Relaxed point defects in BiK3Se3 (P213)

Each is one defect in a periodic cell, named by the atoms that it adds and removes. Nearby atoms may have rearranged, and its site needn't be the most stable one. Unless it was free, the lattice is the bulk crystal's, which may come from another functional.

Se in place of one K atom (Bi8K23Se25, charge +2, atomic moments summing to 0.6 μB), relaxed in r2SCAN+rVV10:
56
Lattice="9.686 9.686 0 9.686 0 -9.686 0 9.686 -9.686" pbc="T T T"
Bi 16.37 17.686 -17.317
Se 15.99 15.08 -17.121
Bi 12.434 12.391 -16.653
Se 9.91 12.085 -15.873
K 10.457 9.026 -15.288
K 18.717 15.225 -15.142
Se 7.282 8.486 -14.8
Se 12.016 15.99 -14.091
K 13.909 9.036 -13.867
K 15.241 15.264 -13.871
K 13.932 18.744 -13.84
Se 14.822 12.103 -13.211
K 11.384 12.718 -12.865
Bi 17.375 11.747 -12.539
Bi 7.61 11.717 -12.45
Se 8.377 4.601 -12.116
Se 10.972 9.471 -12.125
Se 8.382 14.271 -12.104
Bi 11.662 6.91 -11.765
Bi 11.823 16.314 -11.485
K 7.988 7.961 -11.384
Se 4.635 7.25 -10.952
Se 14.204 7.255 -10.979
K 13.751 10.423 -10.454
K 4.109 10.387 -10.336
K 5.444 13.883 -10.346
K 15.228 13.888 -10.312
Se 16.981 10.899 -9.976
Se 7.266 11.005 -9.886
Se 12.092 3.371 -9.524
Se 12.134 13.284 -9.481
Se 0.585 9.763 -9.414
K 10.339 10.304 -9.057
K 9.008 3.979 -8.974
K 8.987 13.784 -8.993
Se 9.442 17.37 -8.596
Se 9.496 7.215 -8.373
K 12.716 6.47 -8.018
K 3.23 6.601 -7.845
Bi 6.943 7.61 -7.661
Se 6.176 5.07 -7.257
Se 13.284 9.911 -7.268
Se 3.554 9.855 -7.23
Bi 12.573 12.517 -6.912
K 6.568 11.396 -6.595
K 6.619 1.883 -6.492
Se 10.03 12.147 -6.152
K 10.401 8.976 -5.62
K 9.045 5.452 -5.478
Se 7.285 8.39 -5.112
Se 2.396 6.193 -4.641
K 5.536 5.553 -4.127
Se 5.041 2.411 -3.487
K 1.761 3.217 -3.106
Se 10.761 9.319 -2.012
K 7.715 7.827 -1.867

Se in place of one K atom (Bi8K23Se25, charge -2, atomic moments summing to 0.6 μB), loosely relaxed in r2SCAN+rVV10:
56
Lattice="9.686 9.686 0 9.686 0 -9.686 0 9.686 -9.686" pbc="T T T"
K 10.268 10.363 -18.719
Bi 16.602 17.336 -17.417
Se 15.863 14.765 -16.934
Bi 12.466 12.502 -16.555
Se 9.879 12.221 -15.87
K 10.351 9.034 -15.23
K 18.665 15.234 -15.105
Se 7.206 8.46 -14.919
Se 12.059 15.909 -14.254
K 13.828 9.038 -13.847
K 13.896 18.721 -13.83
K 15.32 15.308 -13.705
Se 14.703 12.084 -13.245
K 11.441 12.888 -12.828
Bi 17.188 11.181 -12.598
Bi 7.646 11.592 -12.404
Se 8.493 4.152 -12.246
Se 11.015 9.659 -12.137
Se 8.368 14.183 -12.135
Bi 11.417 7.047 -11.689
Bi 11.477 16.668 -11.72
Se 7.798 6.71 -11.322
Se 4.322 7.192 -10.984
Se 14.054 7.21 -10.959
K 4.111 10.375 -10.388
K 13.75 10.388 -10.405
K 15.289 13.868 -10.441
K 5.481 13.911 -10.335
Se 16.875 10.767 -9.893
Se 7.227 11.057 -9.817
Se 12.162 13.238 -9.479
Se 12.161 3.5 -9.439
K 9.05 4.203 -9.078
K 10.311 10.33 -9.073
K 8.986 13.816 -8.946
Bi 7.265 7.528 -8.812
Se 9.52 16.947 -8.352
Se 9.841 7.299 -8.166
K 3.181 6.601 -7.896
K 12.908 6.553 -7.889
Se 6.295 5.304 -7.474
Se 3.446 9.934 -7.233
Se 13.203 9.976 -7.212
Bi 12.493 12.537 -6.915
K 6.556 1.844 -6.631
K 6.536 11.3 -6.573
Se 9.947 12.192 -6.191
K 8.951 5.682 -5.477
K 10.38 9.067 -5.476
Se 2.302 6.237 -4.557
Se 7.29 8.712 -4.563
K 5.521 5.674 -4.19
Se 5.119 2.423 -3.528
K 1.84 3.149 -3.143
Se 10.994 9.608 -2.379
K 7.848 7.733 -1.571

K in place of one Se atom (Bi8K25Se23, charge +1), relaxed in r2SCAN+rVV10:
56
Lattice="9.686 9.686 0 9.686 0 -9.686 0 9.686 -9.686" pbc="T T T"
K 10.478 10.294 -18.817
Bi 16.723 17.502 -17.494
Se 15.894 15.034 -16.99
Bi 12.573 12.394 -16.533
K 10.682 8.673 -15.39
K 18.733 15.251 -15.24
K 9.18 11.792 -15.133
Se 7.469 8.758 -14.974
Se 12.142 15.789 -14.293
K 13.956 18.651 -13.98
K 13.939 9.042 -13.892
K 15.272 15.218 -13.857
Se 14.867 12.069 -13.112
K 11.727 12.857 -12.632
Bi 17.408 11.767 -12.41
Se 8.517 13.906 -12.399
Bi 7.387 11.451 -12.311
Se 8.393 4.667 -12.189
Se 11.018 9.508 -12.25
Bi 11.759 6.922 -11.768
Bi 11.784 16.571 -11.743
K 7.993 7.934 -11.471
Se 4.667 7.252 -11.054
Se 14.307 7.25 -11.01
K 4.046 10.375 -10.384
K 13.864 10.376 -10.365
K 15.225 13.911 -10.269
K 5.38 13.862 -10.224
Se 17.068 11.066 -9.806
Se 7.139 11.004 -9.734
Se 12.042 3.503 -9.425
Se 12.141 13.238 -9.392
K 10.278 10.393 -9.164
K 9.006 4.282 -9.116
K 8.925 13.838 -9.092
Se 9.572 16.94 -8.512
Se 9.425 7.379 -8.426
K 3.24 6.512 -7.969
K 12.791 6.512 -7.951
Bi 6.878 7.666 -7.626
Se 3.586 9.78 -7.283
Se 13.012 9.887 -7.278
Se 6.349 5.028 -7.195
Bi 12.297 12.458 -6.835
K 6.004 1.803 -6.732
K 6.418 11.539 -6.537
Se 9.748 12.146 -6.202
K 10.365 9.019 -5.601
K 9.144 5.738 -5.509
Se 7.266 8.407 -5.079
Se 2.469 6.028 -4.576
K 5.619 5.508 -4.069
Se 4.947 2.386 -3.47
K 1.696 3.087 -3.057
Se 11.032 9.408 -2.484
K 7.994 7.972 -1.793

K in place of one Se atom (Bi8K25Se23, charge +3), loosely relaxed in r2SCAN+rVV10:
56
Lattice="9.686 9.686 0 9.686 0 -9.686 0 9.686 -9.686" pbc="T T T"
K 10.334 10.324 -18.858
Bi 16.579 17.424 -17.456
Se 15.786 14.785 -16.982
Se 12.625 10.608 -16.459
Bi 13.141 13.264 -16.466
K 10.555 8.346 -15.392
K 18.689 15.066 -15.269
Se 7.38 8.653 -14.972
K 9.795 11.41 -14.755
Se 12.157 15.616 -14.446
K 13.932 9.085 -13.914
K 13.879 18.69 -13.943
K 15.37 15.361 -13.782
Se 14.874 12.159 -13.233
Se 8.563 13.673 -12.521
Bi 17.39 11.77 -12.448
K 11.818 12.836 -12.445
Se 10.983 9.451 -12.295
Bi 7.273 11.324 -12.344
Se 8.441 4.647 -12.168
Bi 11.765 6.871 -11.824
Bi 11.749 16.458 -11.789
K 8.01 7.891 -11.418
Se 14.316 7.304 -11.108
Se 4.564 7.271 -11.031
K 13.839 10.419 -10.393
K 5.417 13.929 -10.369
K 15.196 13.909 -10.314
K 3.957 10.399 -10.179
Se 16.989 11.06 -9.851
Se 7.078 10.946 -9.726
Se 12.122 13.271 -9.355
Se 12.074 3.852 -9.176
K 10.276 10.375 -9.169
K 8.905 13.736 -9.166
K 8.901 4.254 -9.089
Se 9.39 16.894 -8.532
Se 9.432 7.333 -8.426
K 12.756 6.92 -8.126
K 3.245 6.447 -7.965
Bi 6.899 7.647 -7.677
Se 6.275 5.057 -7.274
Se 13.091 9.965 -7.262
Bi 12.354 12.505 -6.799
K 6.143 1.86 -6.612
K 6.644 11.371 -6.5
Se 9.807 12.069 -6.201
K 10.385 8.971 -5.636
K 9.055 5.681 -5.532
Se 7.239 8.378 -5.126
Se 2.502 5.938 -4.626
K 5.648 5.472 -4.13
Se 4.833 2.374 -3.372
K 1.654 3.046 -3.127
Se 11.002 9.288 -2.478
K 7.918 8.022 -1.842

K in place of one Se atom (Bi8K25Se23, charge -1), relaxed in r2SCAN+rVV10:
56
Lattice="9.686 9.686 0 9.686 0 -9.686 0 9.686 -9.686" pbc="T T T"
K 10.394 10.261 -18.806
Bi 16.757 17.457 -17.502
Se 15.893 14.979 -16.999
Bi 12.391 12.381 -16.478
K 10.655 8.582 -15.455
K 18.743 15.173 -15.257
Se 7.452 8.658 -14.969
K 9.249 11.476 -14.426
Se 12.169 15.858 -14.378
K 13.992 9.026 -13.94
K 13.968 18.74 -13.931
K 15.282 15.256 -13.848
Se 14.81 12.086 -13.119
K 11.776 12.982 -12.579
Bi 17.372 11.729 -12.461
Se 8.75 14.221 -12.44
Se 11.061 9.532 -12.31
Se 8.357 4.645 -12.194
Bi 7.138 11.91 -11.86
Bi 11.735 6.94 -11.803
Bi 11.717 16.555 -11.81
K 7.974 8.156 -11.569
Se 4.604 7.257 -11.078
Se 14.283 7.296 -11.039
K 4.064 10.414 -10.382
K 13.831 10.419 -10.388
K 15.203 13.918 -10.273
K 5.128 13.95 -10.152
Se 17.013 10.977 -9.887
Se 11.888 3.472 -9.37
Se 12.124 13.245 -9.394
Se 7.139 10.458 -9.306
K 8.858 4.208 -9.08
K 10.318 10.362 -9.142
K 8.861 13.735 -9.126
Se 9.542 7.301 -8.508
Se 9.598 16.858 -8.53
K 3.347 6.514 -7.988
K 12.785 6.544 -7.943
Bi 6.987 7.871 -7.807
Se 6.284 5.013 -7.263
Se 3.469 9.801 -7.269
Se 13.105 9.904 -7.291
Bi 12.426 12.483 -6.804
K 6.165 1.823 -6.603
K 6.354 11.571 -6.475
Se 9.858 12.134 -6.164
K 9.114 5.672 -5.674
K 10.429 9.016 -5.642
Se 7.319 8.501 -5.177
Se 2.486 6.042 -4.608
K 5.697 5.487 -4.138
Se 4.74 2.462 -3.594
K 1.648 3.103 -3.057
Se 10.988 9.42 -2.485
K 8.014 7.835 -1.886

K in place of one Se atom (Bi8K25Se23, charge +2, atomic moments summing to 0.7 μB), loosely relaxed in r2SCAN+rVV10:
56
Lattice="9.686 9.686 0 9.686 0 -9.686 0 9.686 -9.686" pbc="T T T"
K 10.29 10.348 -18.834
Bi 16.634 17.469 -17.46
Se 15.793 14.951 -16.981
Se 12.697 10.126 -16.659
Bi 12.982 12.785 -16.576
K 10.519 8.237 -15.345
K 18.673 15.048 -15.313
Se 7.415 8.744 -14.953
K 9.931 11.327 -14.78
Se 12.126 15.847 -14.26
K 13.962 9.037 -13.903
K 13.914 18.735 -13.93
K 15.299 15.355 -13.818
Se 14.83 12.132 -13.259
Se 8.604 13.66 -12.589
Bi 17.363 11.792 -12.485
K 11.841 13.022 -12.47
Bi 7.292 11.326 -12.391
Se 11.034 9.435 -12.287
Se 8.392 4.678 -12.223
Bi 11.784 6.85 -11.793
Bi 11.75 16.649 -11.71
K 8.007 7.918 -11.445
Se 14.328 7.27 -11.064
Se 4.628 7.332 -10.999
K 13.815 10.406 -10.412
K 5.379 13.881 -10.296
K 15.18 13.945 -10.335
K 3.978 10.409 -10.21
Se 16.955 11.101 -9.901
Se 7.12 10.983 -9.755
Se 12.009 3.654 -9.305
Se 12.134 13.277 -9.343
K 10.295 10.385 -9.176
K 8.906 13.788 -9.203
K 8.891 4.282 -9.147
Se 9.459 16.913 -8.549
Se 9.461 7.348 -8.443
K 3.24 6.533 -7.97
K 12.774 6.741 -8.006
Bi 6.926 7.67 -7.675
Se 6.284 5.085 -7.288
Se 13.098 9.939 -7.281
Bi 12.362 12.482 -6.794
K 6.158 1.868 -6.649
K 6.623 11.391 -6.538
Se 9.803 12.058 -6.223
K 9.14 5.641 -5.593
K 10.421 8.98 -5.594
Se 7.288 8.367 -5.111
Se 2.536 5.892 -4.588
K 5.705 5.482 -4.116
Se 4.864 2.421 -3.406
K 1.662 3.058 -3.072
Se 11.012 9.486 -2.452
K 7.959 8.065 -1.825

K in place of one Bi atom (Bi7K25Se24, charge -2), relaxed in r2SCAN+rVV10:
56
Lattice="9.686 9.686 0 9.686 0 -9.686 0 9.686 -9.686" pbc="T T T"
K 10.489 10.487 -18.578
Bi 16.54 17.284 -17.302
Se 15.818 14.712 -16.952
K 12.746 12.727 -16.329
Se 9.606 12.074 -15.576
K 10.463 8.995 -15.221
K 18.75 15.165 -15.156
Se 7.255 8.303 -14.753
Se 12.11 15.825 -14.358
K 13.854 8.98 -13.891
K 13.906 18.746 -13.896
K 15.269 15.267 -13.793
Se 14.707 12.112 -13.244
K 11.357 12.715 -12.793
Bi 7.772 11.808 -12.695
Bi 17.285 11.756 -12.534
Se 8.32 4.613 -12.12
Se 11.05 9.35 -12.053
Se 8.419 14.375 -12.115
Bi 11.749 16.522 -11.777
Bi 11.794 6.683 -11.596
K 8.01 8.002 -11.371
Se 4.611 7.247 -11.07
Se 14.365 7.257 -10.971
K 13.794 10.391 -10.444
K 4.151 10.456 -10.384
K 5.479 13.848 -10.394
K 15.173 13.905 -10.31
Se 7.318 11.04 -10.041
Se 16.987 11.003 -9.978
Se 12.077 3.801 -9.779
Se 12.107 13.196 -9.468
K 10.3 10.3 -9.076
K 8.936 13.793 -8.986
K 8.998 4.148 -8.915
Se 9.411 16.992 -8.373
Se 9.342 7.32 -8.342
K 12.709 6.584 -8.026
K 3.024 6.568 -7.95
Bi 6.673 7.772 -7.565
Se 5.996 5.165 -7.264
Se 3.835 9.582 -7.3
Se 13.194 9.923 -7.271
Bi 12.494 12.496 -6.895
K 6.575 1.741 -6.657
K 6.6 11.357 -6.657
Se 9.926 12.104 -6.178
K 10.396 8.934 -5.586
K 8.983 5.48 -5.532
Se 7.268 8.411 -5
Se 2.412 6.02 -4.519
K 5.583 5.587 -4.099
Se 5.164 2.413 -3.678
K 1.749 3.033 -3.121
Se 11.017 9.401 -2.38
K 7.972 7.967 -1.722

K in place of one Bi atom (Bi7K25Se24, charge -1, atomic moments summing to 0.6 μB), relaxed in r2SCAN+rVV10:
56
Lattice="9.686 9.686 0 9.686 0 -9.686 0 9.686 -9.686" pbc="T T T"
K 10.455 10.48 -18.604
Bi 16.553 17.291 -17.307
Se 15.818 14.717 -16.944
K 12.854 12.888 -16.2
Se 9.71 12.043 -15.625
K 10.47 8.961 -15.243
K 18.748 15.15 -15.151
Se 7.262 8.322 -14.764
Se 12.12 15.828 -14.362
K 13.85 9.015 -13.901
K 13.899 18.743 -13.908
K 15.274 15.273 -13.781
Se 14.714 12.119 -13.248
K 11.352 12.731 -12.779
Bi 7.72 11.786 -12.637
Bi 17.292 11.751 -12.52
Se 8.345 4.6 -12.1
Se 11.025 9.347 -12.062
Se 8.396 14.348 -12.113
Bi 11.745 16.54 -11.78
Bi 11.788 6.73 -11.663
K 7.978 7.984 -11.415
Se 4.599 7.258 -11.042
Se 14.349 7.265 -10.999
K 13.801 10.396 -10.442
K 4.121 10.479 -10.442
K 5.472 13.865 -10.374
K 15.156 13.899 -10.314
Se 7.297 11.015 -10.028
Se 16.974 10.994 -9.971
Se 12.076 3.756 -9.692
Se 12.096 13.187 -9.474
K 10.296 10.299 -9.075
K 8.942 13.805 -8.981
K 8.966 4.096 -8.894
Se 9.299 7.298 -8.371
Se 9.42 16.985 -8.374
K 3.025 6.543 -7.982
K 12.751 6.61 -8.033
Bi 6.712 7.714 -7.553
Se 6.033 5.132 -7.254
Se 3.802 9.683 -7.333
Se 13.188 9.907 -7.28
Bi 12.481 12.474 -6.909
K 6.574 1.699 -6.636
K 6.636 11.372 -6.641
Se 9.921 12.096 -6.179
K 10.398 8.94 -5.57
K 9.019 5.445 -5.519
Se 7.263 8.39 -5.014
Se 2.425 6.057 -4.571
K 5.58 5.58 -4.092
Se 5.131 2.417 -3.648
K 1.733 3.057 -3.137
Se 11.005 9.413 -2.388
K 7.974 7.964 -1.713

Bi in place of one K atom (Bi9K23Se24, charge +2), loosely relaxed in r2SCAN+rVV10:
56
Lattice="9.686 9.686 0 9.686 0 -9.686 0 9.686 -9.686" pbc="T T T"
Bi 10.222 10.215 -18.838
Bi 16.471 17.487 -17.305
Se 15.862 14.908 -17.048
Bi 12.408 12.407 -16.655
Se 9.831 11.968 -16.082
K 10.353 8.92 -15.169
K 18.71 15.21 -15.196
Se 7.209 8.405 -14.761
Se 12.009 15.895 -14.154
K 13.866 9.033 -13.948
K 15.218 15.224 -13.834
K 13.855 18.72 -13.846
Se 14.905 12.021 -13.159
K 11.419 12.753 -12.788
Bi 17.487 11.753 -12.581
Bi 7.612 11.707 -12.452
Se 8.415 4.609 -12.149
Se 11.038 9.494 -12.09
Se 8.389 14.254 -12.133
Bi 11.687 6.914 -11.755
Bi 11.735 16.459 -11.565
K 7.981 7.977 -11.394
Se 4.597 7.205 -10.972
Se 14.239 7.231 -10.991
K 4.201 10.35 -10.453
K 13.862 10.38 -10.39
K 5.418 13.866 -10.347
K 15.21 13.858 -10.334
Se 17.232 10.917 -9.92
Se 7.274 11.025 -9.883
Se 11.962 3.264 -9.547
Se 12.126 13.219 -9.459
K 8.913 4.195 -9.003
K 10.327 10.329 -9.04
K 8.973 13.86 -8.988
Se 9.438 17.235 -8.449
Se 9.491 7.273 -8.349
K 12.736 6.589 -7.96
K 3.161 6.504 -7.894
Bi 6.924 7.613 -7.662
Se 3.269 9.823 -7.405
Se 6.163 5.066 -7.275
Se 13.212 9.927 -7.237
Bi 12.49 12.5 -6.888
K 6.577 11.424 -6.622
K 6.501 1.8 -6.51
Se 9.926 12.133 -6.149
K 9.023 5.428 -5.504
K 10.38 8.982 -5.511
Se 7.235 8.396 -5.119
Se 2.396 6.185 -4.628
K 5.545 5.555 -4.132
Se 5.057 2.402 -3.504
K 1.8 3.179 -3.188
Se 10.925 9.443 -2.13
K 7.839 7.841 -1.844

Bi in place of one K atom (Bi9K23Se24, charge +1, atomic moments summing to 0.7 μB), loosely relaxed in r2SCAN+rVV10:
56
Lattice="9.686 9.686 0 9.686 0 -9.686 0 9.686 -9.686" pbc="T T T"
Bi 10.306 10.108 -18.876
Bi 16.319 17.253 -17.236
Se 15.73 14.66 -16.915
Bi 12.428 12.486 -16.677
Se 9.867 12.021 -15.995
K 10.366 8.952 -15.21
K 18.678 15.198 -15.163
Se 7.225 8.311 -14.737
Se 12 15.925 -14.165
K 13.854 9.025 -13.938
K 13.898 18.714 -13.877
K 15.191 15.223 -13.761
Se 14.84 12.025 -13.136
K 11.409 12.756 -12.83
Bi 17.43 11.737 -12.574
Bi 7.635 11.732 -12.486
Se 8.385 4.595 -12.12
Se 11.026 9.472 -12.086
Se 8.395 14.289 -12.117
Bi 11.706 6.901 -11.764
Bi 11.697 16.507 -11.568
K 7.967 7.961 -11.413
Se 14.259 7.232 -11.011
Se 4.566 7.253 -10.952
K 4.189 10.42 -10.439
K 13.864 10.376 -10.36
K 5.462 13.874 -10.339
K 15.194 13.882 -10.321
Se 17.232 10.846 -9.964
Se 7.294 11.011 -9.93
Se 12.063 3.444 -9.55
Se 12.098 13.272 -9.492
K 8.965 4.108 -8.988
K 10.335 10.354 -9.037
K 8.951 13.894 -8.966
Se 9.647 17.28 -8.578
Se 9.468 7.264 -8.37
K 12.747 6.588 -7.964
K 3.174 6.574 -7.912
Bi 6.912 7.603 -7.653
Se 3.39 9.91 -7.364
Se 6.159 5.052 -7.275
Se 13.196 9.994 -7.225
Bi 12.447 12.554 -6.904
K 6.562 1.674 -6.561
K 6.562 11.39 -6.612
Se 9.882 12.166 -6.145
K 9.019 5.427 -5.509
K 10.378 9.016 -5.545
Se 7.245 8.373 -5.097
Se 2.378 6.174 -4.644
K 5.538 5.553 -4.134
Se 5.073 2.406 -3.536
K 1.761 3.181 -3.156
Se 10.905 9.492 -2.207
K 7.836 7.843 -1.806

Se in place of one Bi atom (Bi15K48Se49, charge +1), relaxed in r2SCAN+rVV10:
112
Lattice="9.686 -9.686 -9.686 9.686 9.686 -9.686 9.686 -9.686 9.686" pbc="T T T"
K 20.087 -0.782 -15.219
K 18.741 -4.207 -15.147
Se 16.951 -1.262 -14.768
Se 21.817 -3.487 -14.296
K 13.89 -0.631 -13.871
K 15.269 -4.09 -13.77
Se 14.78 2.425 -13.206
K 21.122 -6.558 -12.783
Bi 17.33 2.039 -12.466
Se 18.078 -5.078 -12.087
Bi 21.428 -2.766 -11.734
Bi 11.738 6.909 -11.722
K 17.65 -1.725 -11.392
Se 14.267 -2.446 -10.941
K 23.484 -8.942 -10.401
K 13.812 0.726 -10.395
K 15.226 -5.461 -10.284
Se 16.955 -8.363 -9.894
Se 26.637 -8.358 -9.902
Se 16.966 1.311 -9.913
Se 21.81 -6.135 -9.427
Se 12.124 3.525 -9.439
Se 12.125 -6.211 -9.235
K 10.278 -9.095 -9.095
K 20.021 -9.028 -9.034
K 10.338 0.649 -9.029
K 18.675 -5.55 -8.929
K 8.97 4.111 -8.942
Se 9.478 -2.417 -8.365
Se 19.154 -2.401 -8.37
Se 9.47 7.265 -8.357
K 12.789 6.462 -7.965
K 12.838 -3.076 -7.841
Bi 26.28 -11.721 -7.635
Bi 16.605 -2.015 -7.623
Se 22.898 -9.439 -7.248
Se 13.164 -9.233 -7.247
Se 15.864 -4.563 -7.245
Se 13.244 0.255 -7.242
Se 12.342 -7.031 -7.032
Bi 22.173 -6.875 -6.875
Bi 12.496 2.801 -6.876
K 25.835 -7.965 -6.581
K 6.59 1.75 -6.558
K 16.275 1.748 -6.567
K 16.299 -7.839 -6.532
Se 10.14 -7.246 -6.211
Se 19.627 -7.242 -6.128
Se 9.944 2.438 -6.135
K 20.096 -10.396 -5.56
K 10.441 -0.697 -5.551
K 18.74 -13.868 -5.483
K 18.754 -4.18 -5.458
K 9.089 -4.146 -5.461
Se 16.925 -10.94 -5.105
Se 7.285 -1.295 -5.081
Se 16.969 -1.279 -5.067
Se 21.798 -13.205 -4.593
Se 12.127 -3.506 -4.564
Se 21.82 -3.518 -4.58
K 4.227 -0.63 -4.209
K 13.915 -0.617 -4.183
K 15.283 -13.771 -4.104
K 13.912 -10.282 -4.148
K 5.602 -4.105 -4.089
K 15.283 -4.09 -4.089
Se 14.81 -7.245 -3.508
Se 5.078 2.444 -3.488
Se 14.794 2.447 -3.519
K 21.119 -6.567 -3.098
K 11.533 -6.533 -3.076
Bi 17.358 -7.622 -2.766
Bi 7.642 2.059 -2.767
Se 18.11 -14.767 -2.421
Se 11.008 -9.893 -2.418
Se 20.684 -9.913 -2.407
Se 8.432 -5.104 -2.446
Se 18.092 -5.066 -2.402
Se 11.002 -0.216 -2.404
Bi 21.408 -12.466 -2.043
Bi 11.748 -2.766 -2.017
K 17.647 -11.393 -1.721
K 7.979 -1.721 -1.724
K 17.638 -1.733 -1.733
Se 14.292 -12.086 -1.295
Se 4.605 -2.42 -1.263
Se 14.304 -2.402 -1.28
K 4.156 0.716 -0.782
K 13.822 -8.93 -0.696
K 15.164 -15.147 -0.631
K 5.502 -5.483 -0.632
K 15.19 -5.458 -0.618
Se 16.97 -8.369 -0.217
Se 12.129 -6.128 0.256
K 10.343 -9.032 0.649
K 18.589 -15.219 0.715
K 8.975 -5.56 0.727
Se 9.458 -2.405 1.311
K 12.812 -12.783 1.749
K 12.803 -3.097 1.747
Bi 6.905 -2.043 2.037
Bi 16.604 -11.734 2.056
Se 15.883 -14.297 2.444
Se 13.238 -9.427 2.438
Se 6.166 -4.593 2.425
Se 15.852 -4.579 2.447
Bi 12.495 -6.873 2.801
Se 9.932 -7.247 3.526
K 10.429 -10.401 4.112
K 11.407 -6.581 6.463
Bi 7.653 -7.634 6.908
Se 11.016 -9.9 7.264

One K vacancy (Bi16K47Se48, charge -1), relaxed in r2SCAN+rVV10:
111
Lattice="9.686 -9.686 -9.686 9.686 9.686 -9.686 9.686 -9.686 9.686" pbc="T T T"
K 16.254 1.738 -16.239
K 18.75 -4.208 -15.153
Se 16.95 -1.301 -14.834
Se 21.811 -3.545 -14.259
K 13.91 -0.634 -13.895
K 15.284 -4.096 -13.833
Se 14.767 2.426 -13.208
Se 18.084 -5.077 -12.094
Bi 11.74 -2.793 -11.733
Bi 21.425 -2.795 -11.713
K 17.646 -1.724 -11.447
Se 14.295 -2.426 -10.998
K 13.811 -8.943 -10.417
K 13.807 0.726 -10.396
K 15.172 -5.482 -10.318
Se 16.96 -8.375 -9.926
Se 16.958 1.319 -9.924
Se 26.588 -8.287 -9.789
Se 12.103 -6.152 -9.447
Se 21.79 -6.145 -9.444
Se 12.126 3.516 -9.431
K 10.268 -9.107 -9.106
K 20.015 -9.044 -9.049
K 10.323 0.642 -9.042
K 8.956 -5.564 -8.941
K 18.633 -5.574 -8.937
Se 9.449 -2.413 -8.373
Se 19.147 -2.426 -8.416
Se 9.585 7.213 -8.287
K 12.804 -3.12 -7.933
K 22.461 -3.096 -7.928
Bi 16.57 -2.056 -7.715
Bi 16.578 -11.732 -7.632
Se 13.223 -9.446 -7.27
Se 15.828 -4.607 -7.251
Se 22.891 -9.429 -7.245
Se 13.227 0.235 -7.242
Bi 12.479 -6.893 -6.895
Bi 22.159 -6.875 -6.887
Bi 12.485 2.788 -6.877
K 16.253 -7.933 -6.567
K 16.267 1.745 -6.538
Se 9.926 -7.269 -6.151
Se 19.606 -7.243 -6.146
Se 9.928 2.417 -6.143
K 10.432 -10.417 -5.564
K 20.099 -10.396 -5.565
K 10.435 -0.738 -5.572
K 20.074 -0.713 -5.559
K 18.738 -13.894 -5.464
K 9.053 -4.201 -5.481
K 18.71 -4.164 -5.46
Se 16.927 -1.282 -5.199
Se 16.947 -10.998 -5.078
Se 7.278 -1.29 -5.078
Se 21.799 -13.207 -4.604
Se 12.121 -3.542 -4.606
Se 21.757 -3.489 -4.585
K 13.892 -10.319 -4.202
K 13.916 -0.661 -4.164
K 4.219 -0.622 -4.21
K 15.276 -13.833 -4.088
K 5.538 -4.089 -4.097
K 15.331 -4.041 -4.04
Se 14.766 -7.252 -3.543
Se 5.115 2.438 -3.546
Se 14.792 2.386 -3.49
K 21.112 -16.238 -3.12
K 11.439 -6.568 -3.121
K 21.117 -6.538 -3.106
K 11.447 3.089 -3.096
Bi 17.318 -7.711 -2.802
Bi 7.64 -7.63 -2.795
Bi 7.663 2.055 -2.795
Bi 17.327 1.947 -2.674
Se 18.074 -14.831 -2.422
Se 10.999 -9.924 -2.414
Se 20.692 -9.922 -2.413
Se 18.09 -5.195 -2.444
Se 8.373 -5.076 -2.425
Se 10.961 -0.224 -2.425
Bi 11.66 -2.802 -2.055
Bi 21.314 -2.673 -2.051
K 17.647 -11.446 -1.725
K 7.926 -1.726 -1.725
Se 14.294 -12.095 -1.29
Se 4.537 -2.424 -1.302
Se 14.177 -2.445 -1.281
K 13.799 -8.938 -0.738
K 15.207 -5.459 -0.661
K 13.817 0.703 -0.712
K 15.165 -15.154 -0.622
K 5.476 -5.464 -0.635
Se 16.946 -8.414 -0.225
Se 12.128 -6.147 0.233
K 10.328 -9.049 0.642
K 8.974 -5.565 0.727
K 18.659 -5.559 0.703
Se 9.449 -2.413 1.319
K 3.133 -3.119 1.736
K 12.833 -3.105 1.745
Bi 16.699 -2.049 1.943
Bi 16.578 -11.712 2.052
Se 15.826 -14.259 2.438
Se 13.228 -9.444 2.416
Se 6.163 -4.604 2.427
Se 15.881 -4.583 2.387
Bi 12.496 -6.886 2.785
K 16.277 -7.927 3.089
Se 9.942 -7.245 3.518
Se 11.087 -9.786 7.212
